Relaxed structures from a DFT study of Sn on C's site at the perfect 60° dislocation in C (Fd-3m)

They can include metastable forms and reference structures, such as a clean host or a free molecule. Learned potentials proposed many of the starting structures, and made any amorphous part.

The defect in the dipole's cell (C575Sn), relaxed in r2SCAN:
576
Lattice="12.0139 -12.4428 -0.6618 14.2418 12.4428 0.4701 0 0 10.0687" pbc="T T T"
C 15.64 -0.215 -0.064
C 16.983 0.385 -0.063
C 12.989 -10.641 0.026
C 14.512 -10.136 0.043
C 10.169 -2.404 0.028
C 14.456 -2.337 0.028
C 11.542 -1.85 -0.011
C 15.859 -1.786 0.032
C 10.158 -10.097 0.062
C 10.254 -8.559 0.099
C 14.614 -8.585 0.075
C 16.13 -8.092 0.107
C 11.711 -8.049 0.082
C 11.741 -6.507 0.091
C 16.144 -6.51 0.112
C 8.883 -6.012 0.148
C 13.19 -5.987 0.08
C 8.869 -4.511 0.131
C 13.152 -4.433 0.063
C 17.597 -4.373 0.133
C 10.263 -3.951 0.08
C 14.587 -3.9 0.063
C 7.421 -2.125 0.141
C 7.451 -6.495 0.222
C 17.634 -5.983 0.152
C 19.094 -3.796 0.177
C 18.952 -2.163 0.184
C 7.205 -0.686 0.197
C 6.019 -4.049 0.327
C 20.917 -1.639 0.323
C 4.588 -4.477 0.395
C 6.043 -2.592 0.359
C 25.527 -0.257 0.437
C 21.214 -0.113 0.383
C 22.722 0.322 0.443
C 3.34 -1.87 0.523
C 22.943 1.866 0.548
C 3.579 -0.317 0.632
C 0.777 0.256 0.64
C 5.087 0.114 0.695
C 20.22 2.578 0.707
C 20.242 4.034 0.739
C 21.675 4.463 0.672
C 5.443 1.656 0.755
C 18.809 6.48 0.844
C 19.056 0.663 0.867
C 7.198 2.144 0.905
C 18.838 2.105 0.921
C 7.138 3.768 0.885
C 8.645 4.344 0.936
C 17.385 4.498 0.934
C 8.62 5.945 0.92
C 17.376 5.999 0.918
C 10.327 1.779 1.044
C 11.753 2.335 1.045
C 16.065 2.411 1.04
C 11.651 3.892 1.003
C 15.983 3.949 0.987
C 13.092 4.425 1.002
C 13.066 5.978 0.986
C 10.114 6.492 0.957
C 14.519 6.5 0.976
C 14.561 8.042 0.987
C 10.14 8.079 0.963
C 11.668 8.577 0.998
C 16.019 8.551 0.969
C 11.808 10.132 1.041
C 16.127 10.094 1.009
C 9.228 -0.342 1.144
C 10.578 0.222 1.13
C 14.688 1.851 1.075
C 13.317 10.636 1.052
C 13.496 -0.259 1.181
C 17.849 -0.104 1.217
C 14.886 0.291 1.165
C 10.824 -10.625 1.297
C 12.309 -10.115 1.296
C 12.413 -8.569 1.329
C 13.898 -8.058 1.334
C 13.924 -6.503 1.341
C 10.991 -4.455 1.339
C 15.355 -4.411 1.338
C 12.404 -3.919 1.313
C 12.292 -2.362 1.269
C 16.702 -2.284 1.326
C 9.44 -1.922 1.283
C 13.688 -1.823 1.254
C 9.561 -8.036 1.379
C 9.591 -6.517 1.391
C 18.389 -6.508 1.437
C 11.021 -5.994 1.356
C 15.397 -5.984 1.356
C 8.164 -4.054 1.418
C 16.821 -3.859 1.361
C 8.127 -2.587 1.359
C 18.199 -1.672 1.372
C 6.731 -6.008 1.522
C 6.737 -4.532 1.534
C 19.87 -4.316 1.47
C 21.416 -3.817 1.544
C 21.518 -2.242 1.587
C 23.125 -1.769 1.637
C 20.516 0.522 1.593
C 3.897 -3.946 1.691
C 3.967 -2.429 1.74
C 5.368 -2.016 1.702
C 23.353 -0.225 1.688
C 24.865 0.272 1.707
C 22.284 2.413 1.841
C 7.131 -0.627 1.897
C 5.665 -0.501 1.935
C 1.436 -0.274 1.888
C 2.953 0.224 1.912
C 20.855 1.996 1.874
C 22.362 3.931 1.892
C 3.182 1.766 1.962
C 4.773 2.236 2.01
C 4.85 3.811 2.04
C 6.38 4.306 2.109
C 19.525 4.508 2.054
C 19.528 5.986 2.065
C 7.864 6.491 2.145
C 8.034 1.678 2.227
C 18.162 2.487 2.236
C 9.419 3.846 2.221
C 18.111 4.002 2.178
C 10.887 4.402 2.244
C 15.253 4.454 2.243
C 10.857 5.974 2.228
C 15.234 5.988 2.226
C 12.335 6.494 2.243
C 16.666 6.51 2.191
C 16.703 8.025 2.204
C 8.337 0.147 2.302
C 12.527 1.82 2.329
C 16.819 1.907 2.304
C 9.515 2.279 2.261
C 13.931 2.361 2.313
C 13.835 3.915 2.268
C 12.374 8.049 2.253
C 13.864 8.562 2.258
C 13.988 10.111 2.294
C 15.471 10.62 2.293
C 11.335 -0.289 2.422
C 12.72 0.259 2.407
C 17.096 0.363 2.442
C 12.987 -10.64 2.542
C 10.169 -2.406 2.55
C 14.471 -2.336 2.531
C 11.538 -1.852 2.51
C 15.9 -1.784 2.533
C 15.695 -0.223 2.456
C 10.153 -10.1 2.573
C 14.51 -10.134 2.56
C 10.251 -8.56 2.614
C 14.614 -8.584 2.591
C 11.71 -8.05 2.598
C 16.131 -8.089 2.623
C 11.741 -6.507 2.607
C 16.145 -6.506 2.628
C 13.19 -5.986 2.597
C 13.152 -4.432 2.579
C 17.601 -4.364 2.646
C 10.262 -3.954 2.602
C 14.588 -3.899 2.576
C 7.384 -2.046 2.571
C 7.449 -6.502 2.741
C 8.883 -6.018 2.674
C 17.637 -5.976 2.667
C 8.87 -4.52 2.659
C 19.107 -3.78 2.689
C 19.032 -2.154 2.659
C 6.022 -4.03 2.838
C 20.816 -1.658 2.832
C 4.59 -4.468 2.909
C 6.042 -2.555 2.861
C 25.524 -0.258 2.95
C 21.095 -0.123 2.874
C 22.684 0.319 2.941
C 3.349 -1.871 3.046
C 22.93 1.863 3.057
C 3.606 -0.323 3.165
C 5.188 0.115 3.233
C 0.773 0.256 3.154
C 20.22 2.54 3.239
C 21.672 4.454 3.191
C 5.477 1.658 3.277
C 20.238 4.014 3.262
C 7.194 2.139 3.422
C 7.14 3.771 3.403
C 8.641 4.35 3.448
C 17.384 4.507 3.439
C 8.613 5.965 3.429
C 17.376 6.005 3.426
C 18.811 6.487 3.359
C 18.873 2.03 3.525
C 16.065 2.411 3.541
C 11.649 3.89 3.519
C 15.983 3.951 3.493
C 13.092 4.424 3.519
C 13.066 5.977 3.503
C 10.109 6.498 3.472
C 14.519 6.499 3.493
C 14.562 8.041 3.504
C 10.13 8.084 3.479
C 11.659 8.578 3.511
C 16.021 8.55 3.487
C 11.786 10.131 3.544
C 16.132 10.093 3.53
C 10.531 0.22 3.635
C 10.317 1.774 3.558
C 14.688 1.851 3.582
C 11.749 2.331 3.562
C 13.31 10.637 3.561
C 9.139 -0.363 3.653
C 13.497 -0.258 3.682
C 14.883 0.289 3.665
C 10.82 -10.625 3.811
C 12.308 -10.115 3.812
C 12.412 -8.569 3.845
C 12.405 -3.92 3.829
C 12.293 -2.363 3.779
C 16.692 -2.291 3.817
C 9.421 -1.908 3.792
C 13.688 -1.823 3.759
C 18.183 -1.695 3.821
C 17.892 -0.146 3.774
C 13.897 -8.059 3.851
C 9.565 -8.036 3.897
C 9.594 -6.521 3.909
C 13.923 -6.503 3.858
C 11.022 -5.995 3.874
C 15.396 -5.986 3.871
C 10.993 -4.457 3.856
C 15.353 -4.413 3.852
C 8.146 -4.017 3.92
C 16.814 -3.863 3.87
C 8.091 -2.503 3.861
C 18.388 -6.507 3.951
C 6.732 -6.002 4.035
C 6.734 -4.523 4.046
C 19.867 -4.311 3.988
C 21.414 -3.814 4.068
C 21.521 -2.237 4.098
C 23.128 -1.768 4.139
C 3.905 -3.943 4.21
C 5.412 -2.009 4.228
C 23.345 -0.225 4.192
C 24.863 0.272 4.215
C 20.606 0.488 4.169
C 19.125 0.603 4.198
C 3.989 -2.423 4.262
C 1.432 -0.273 4.397
C 2.943 0.224 4.42
C 20.898 2.002 4.399
C 22.304 2.418 4.362
C 22.369 3.933 4.41
C 5.763 -0.535 4.514
C 3.18 1.767 4.473
C 4.774 2.239 4.522
C 4.849 3.813 4.554
C 6.379 4.308 4.624
C 19.522 4.517 4.566
C 19.528 5.992 4.578
C 18.124 2.574 4.734
C 9.418 3.841 4.734
C 18.091 4.04 4.68
C 10.856 5.973 4.742
C 15.236 5.985 4.743
C 7.863 6.493 4.66
C 16.67 6.505 4.709
C 16.707 8.025 4.722
C 8.033 1.655 4.754
C 12.529 1.819 4.844
C 16.791 1.93 4.797
C 9.514 2.271 4.776
C 13.934 2.36 4.828
C 13.838 3.913 4.784
C 10.886 4.399 4.758
C 15.256 4.449 4.759
C 12.335 6.493 4.757
C 12.374 8.049 4.766
C 13.863 8.561 4.771
C 13.987 10.11 4.803
C 15.468 10.62 4.805
C 11.335 -0.289 4.931
C 15.634 -0.214 4.949
C 8.39 0.104 4.89
C 12.724 0.259 4.913
C 16.979 0.38 4.918
C 14.453 -2.337 5.034
C 11.541 -1.85 5.021
C 15.856 -1.786 5.028
C 12.989 -10.641 5.058
C 10.159 -10.097 5.094
C 14.512 -10.137 5.076
C 10.254 -8.559 5.133
C 14.614 -8.586 5.108
C 16.129 -8.092 5.14
C 11.711 -8.049 5.115
C 11.741 -6.507 5.124
C 16.143 -6.51 5.144
C 13.189 -5.987 5.114
C 13.151 -4.433 5.096
C 10.263 -3.952 5.114
C 14.585 -3.9 5.091
C 10.169 -2.404 5.062
C 18.903 -2.16 5.109
C 8.883 -6.012 5.182
C 17.632 -5.983 5.183
C 8.869 -4.511 5.166
C 17.591 -4.374 5.16
C 19.079 -3.794 5.203
C 7.422 -2.125 5.176
C 7.205 -0.686 5.232
C 7.451 -6.496 5.256
C 4.588 -4.477 5.43
C 6.019 -4.049 5.361
C 6.043 -2.593 5.394
C 20.943 -1.631 5.363
C 21.215 -0.111 5.411
C 25.527 -0.257 5.463
C 22.723 0.324 5.472
C 3.34 -1.87 5.556
C 22.944 1.867 5.579
C 3.579 -0.317 5.666
C 5.087 0.114 5.729
C 0.778 0.256 5.67
C 20.218 2.574 5.741
C 21.674 4.462 5.706
C 5.443 1.656 5.788
C 20.241 4.031 5.774
C 19.024 0.665 5.873
C 7.198 2.144 5.937
C 7.138 3.768 5.915
C 8.621 5.942 5.936
C 18.809 6.48 5.879
C 18.833 2.104 5.954
C 11.652 3.892 6.036
C 15.984 3.945 6.018
C 8.645 4.343 5.958
C 13.093 4.425 6.035
C 17.385 4.496 5.968
C 13.066 5.977 6.019
C 17.376 5.998 5.952
C 10.114 6.491 5.985
C 14.519 6.499 6.009
C 14.561 8.041 6.019
C 10.141 8.079 5.994
C 11.67 8.576 6.023
C 16.019 8.551 6.002
C 11.811 10.132 6.049
C 16.127 10.093 6.041
C 10.328 1.779 6.077
C 14.688 1.849 6.105
C 11.754 2.334 6.078
C 16.066 2.403 6.065
C 13.319 10.636 6.07
C 17.982 -1.562 6.154
C 9.229 -0.342 6.179
C 13.495 -0.258 6.209
C 17.773 -0.064 6.167
C 10.579 0.222 6.164
C 14.882 0.292 6.19
C 10.829 -10.622 6.329
C 12.311 -10.114 6.329
C 12.406 -3.918 6.347
C 12.295 -2.362 6.299
C 16.644 -2.263 6.307
C 9.441 -1.922 6.318
C 13.693 -1.821 6.28
C 12.415 -8.568 6.362
C 13.898 -8.059 6.368
C 9.563 -8.035 6.413
C 9.592 -6.517 6.425
C 13.924 -6.503 6.375
C 11.022 -5.994 6.391
C 15.396 -5.987 6.389
C 10.992 -4.455 6.373
C 15.356 -4.41 6.371
C 16.819 -3.86 6.386
C 8.127 -2.588 6.394
C 18.387 -6.521 6.465
C 19.881 -4.394 6.497
C 8.165 -4.054 6.452
C 6.731 -6.008 6.557
C 6.737 -4.533 6.568
C 21.448 -3.828 6.585
C 21.645 -2.224 6.612
C 23.176 -1.773 6.648
C 20.543 0.518 6.637
C 3.897 -3.946 6.726
C 5.368 -2.016 6.737
C 23.378 -0.216 6.714
C 24.875 0.273 6.736
C 3.966 -2.429 6.774
C 7.131 -0.627 6.932
C 1.435 -0.275 6.921
C 2.952 0.223 6.945
C 20.856 1.995 6.909
C 22.289 2.415 6.875
C 22.362 3.932 6.925
C 5.665 -0.501 6.969
C 3.181 1.765 6.995
C 4.772 2.234 7.043
C 4.848 3.807 7.073
C 6.378 4.301 7.14
C 19.525 4.505 7.089
C 19.527 5.984 7.099
C 18.11 3.998 7.213
C 7.879 6.459 7.156
C 16.666 6.509 7.226
C 16.702 8.025 7.239
C 8.337 0.147 7.336
C 8.034 1.678 7.26
C 16.814 1.904 7.339
C 9.516 2.28 7.293
C 13.933 2.36 7.347
C 18.159 2.481 7.271
C 9.42 3.846 7.252
C 13.836 3.913 7.302
C 10.888 4.4 7.276
C 15.254 4.449 7.277
C 10.859 5.972 7.26
C 15.234 5.986 7.26
C 12.337 6.493 7.275
C 12.378 8.049 7.284
C 13.865 8.561 7.289
C 13.988 10.11 7.322
C 15.47 10.62 7.324
C 12.723 0.259 7.441
C 12.528 1.819 7.363
C 11.543 -1.851 7.544
C 11.337 -0.288 7.457
C 15.679 -0.217 7.488
C 17.064 0.37 7.462
C 12.987 -10.641 7.577
C 10.163 -10.09 7.608
C 14.508 -10.137 7.594
C 10.257 -8.555 7.649
C 14.612 -8.588 7.626
C 11.713 -8.047 7.632
C 11.743 -6.505 7.641
C 13.191 -5.985 7.631
C 13.155 -4.43 7.614
C 10.264 -3.954 7.637
C 14.592 -3.897 7.611
C 10.172 -2.406 7.584
C 14.47 -2.333 7.567
C 7.385 -2.046 7.606
Sn 19.221 -2.014 7.634
C 15.885 -1.772 7.565
C 16.124 -8.097 7.658
C 16.138 -6.523 7.662
C 8.884 -6.018 7.708
C 17.617 -6.004 7.701
C 8.871 -4.519 7.693
C 17.6 -4.417 7.687
C 19.122 -4.025 7.739
C 7.449 -6.502 7.776
C 4.59 -4.468 7.944
C 6.022 -4.03 7.873
C 6.041 -2.555 7.896
C 21.135 -1.575 7.901
C 21.227 -0.07 7.928
C 25.529 -0.257 7.984
C 22.732 0.357 7.981
C 3.348 -1.87 8.08
C 22.953 1.879 8.092
C 3.605 -0.323 8.199
C 0.774 0.255 8.189
C 21.673 4.453 8.226
C 5.187 0.115 8.267
C 5.475 1.658 8.311
C 20.219 2.537 8.275
C 20.238 4.012 8.296
C 7.14 3.768 8.437
C 18.81 6.486 8.393
C 7.194 2.139 8.456
C 15.984 3.947 8.531
C 8.645 4.346 8.482
C 17.384 4.504 8.475
C 8.623 5.949 8.465
C 13.066 5.977 8.537
C 17.375 6.003 8.46
C 10.117 6.49 8.507
C 14.519 6.498 8.528
C 14.561 8.042 8.538
C 10.15 8.074 8.515
C 11.674 8.575 8.546
C 16.02 8.551 8.521
C 10.318 1.775 8.593
C 14.688 1.851 8.621
C 18.872 2.021 8.562
C 11.75 2.331 8.596
C 16.065 2.406 8.584
C 11.65 3.89 8.554
C 13.092 4.424 8.553
C 11.813 10.129 8.581
C 16.129 10.093 8.564
C 13.318 10.635 8.596
C 9.14 -0.363 8.688
C 13.499 -0.257 8.722
C 10.532 0.221 8.67
C 14.884 0.292 8.707
C 10.825 -10.622 8.848
C 12.31 -10.115 8.848
C 12.298 -2.362 8.817
C 9.422 -1.908 8.826
C 13.694 -1.821 8.802
C 12.414 -8.568 8.881
C 13.897 -8.06 8.886
C 9.567 -8.034 8.931
C 9.595 -6.52 8.943
C 13.923 -6.504 8.893
C 11.024 -5.994 8.908
C 15.395 -5.989 8.907
C 10.995 -4.456 8.89
C 15.356 -4.414 8.89
C 12.408 -3.919 8.865
C 16.82 -3.868 8.915
C 8.091 -2.503 8.894
C 16.66 -2.282 8.901
C 17.847 -0.125 8.885
C 18.387 -6.521 8.992
C 19.879 -4.385 9.036
C 8.146 -4.016 8.954
C 6.732 -6.002 9.07
C 6.734 -4.523 9.08
C 21.442 -3.824 9.099
C 18.002 -1.612 9.101
C 3.904 -3.943 9.244
C 21.63 -2.223 9.161
C 23.166 -1.772 9.203
C 23.368 -0.217 9.238
C 20.632 0.493 9.209
C 19.13 0.596 9.235
C 3.988 -2.422 9.296
C 5.412 -2.009 9.262
C 24.871 0.274 9.256
C 1.431 -0.274 9.434
C 20.901 2.005 9.436
C 22.31 2.422 9.398
C 22.371 3.935 9.445
C 5.762 -0.535 9.548
C 2.942 0.224 9.455
C 3.179 1.766 9.508
C 4.773 2.238 9.558
C 4.848 3.809 9.59
C 19.522 4.516 9.601
C 19.528 5.992 9.612
C 18.092 4.038 9.716
C 6.379 4.304 9.661
C 7.879 6.462 9.718
C 16.669 6.505 9.744
C 8.033 1.656 9.79
C 9.514 2.272 9.813
C 18.124 2.57 9.775
C 9.418 3.842 9.773
C 13.837 3.913 9.82
C 10.887 4.398 9.795
C 15.256 4.449 9.795
C 10.858 5.971 9.78
C 15.236 5.986 9.778
C 12.336 6.492 9.794
C 12.377 8.049 9.805
C 16.706 8.025 9.757
C 13.864 8.562 9.809
C 13.986 10.11 9.844
C 15.466 10.62 9.843
C 8.39 0.105 9.925
C 12.529 1.82 9.88
C 16.79 1.932 9.86
C 13.934 2.36 9.865
C 11.336 -0.289 9.967
C 12.725 0.26 9.951
